Relaxed point defects in FePd3 (Pm-3m)

Each is one defect in a periodic cell, named by the atoms that it adds and removes. Nearby atoms may have rearranged, and its site needn't be the most stable one. Unless it was free, the lattice is the bulk crystal's, which may come from another functional.

One interstitial H atom (Fe2HPd6, net moment 9 μB), relaxed in r2SCAN with the lattice free:
9
Lattice="-3.9021 -3.9021 0 0 3.9021 -3.9021 0 -3.9021 -3.9021" pbc="T T T"
Fe -3.881 -3.878 -7.771
Pd -1.93 -1.927 -7.786
Pd -3.866 -5.829 -5.82
Pd -1.93 -3.893 -5.82
Pd -3.896 -1.927 -5.82
H -1.93 -1.927 -5.82
Pd -1.93 0.038 -5.82
Fe -3.881 -3.878 -3.869
Pd -1.93 -1.927 -3.854
